Relaxed structures: Fm-3m LiCl(100) on Fm-3m MgS(100)

1 cell of LiCl(100) on 1 of MgS(100), with [01-1] along [011]; the film is strained by +1.9% and +1.9% in the plane and −1.0% along its normal. The learned potential PET-MAD placed the film on the substrate, for up to three pairs of terminations. DFT then relaxed up to 6 Å on each side of the interface, with the rest of the substrate held and the rest of the film rigid, and the same atoms of each slab alone.

The interface (8 Cl, 8 Li, 7 Mg and 7 S atoms), relaxed in r2SCAN+rVV10:
30
Lattice="3.6629 0 0 0 3.6629 0 0 0 50.4" pbc="T T F"
S 1.83 1.828 7.304
Mg 3.66 3.662 7.487
Mg 1.831 1.831 9.915
S 3.662 3.66 9.995
Mg 0 0 12.559
S 1.831 1.831 12.559
S 0 0 15.149
Mg 1.831 1.831 15.149
Mg 0 0 17.739
S 1.831 1.831 17.739
S 0.003 0.003 20.325
Mg 1.834 1.835 20.353
Mg 0.005 0.004 22.891
S 1.836 1.836 22.947
Cl 0.006 0.006 25.517
Li 1.839 1.836 25.455
Li 0.009 0.014 28.038
Cl 1.84 1.839 28.01
Cl 0.01 0.009 30.525
Li 1.841 1.84 30.525
Li 0.01 0.009 33.04
Cl 1.841 1.84 33.04
Cl 0.01 0.009 35.555
Li 1.841 1.84 35.555
Li 0.01 0.009 38.069
Cl 1.841 1.84 38.069
Cl 0.009 0.006 40.555
Li 1.852 1.848 40.62
Li 0.013 0.013 42.96
Cl 1.845 1.837 43.134

The strained slab of Fm-3m LiCl(100) alone (8 Cl and 8 Li atoms), relaxed in r2SCAN+rVV10:
16
Lattice="3.6629 0 0 0 3.6629 0 0 0 30.72" pbc="T T F"
Cl 0.018 0.002 6.524
Li 1.848 1.837 6.698
Li 0.017 0.006 9.038
Cl 1.85 1.835 9.102
Cl 0.017 0.006 11.587
Li 1.849 1.837 11.587
Li 0.017 0.006 14.102
Cl 1.849 1.837 14.102
Cl 0.017 0.006 16.617
Li 1.849 1.837 16.617
Li 0.017 0.006 19.132
Cl 1.849 1.837 19.132
Cl 0.017 0.003 21.618
Li 1.86 1.845 21.682
Li 0.021 0.01 24.022
Cl 1.852 1.835 24.196
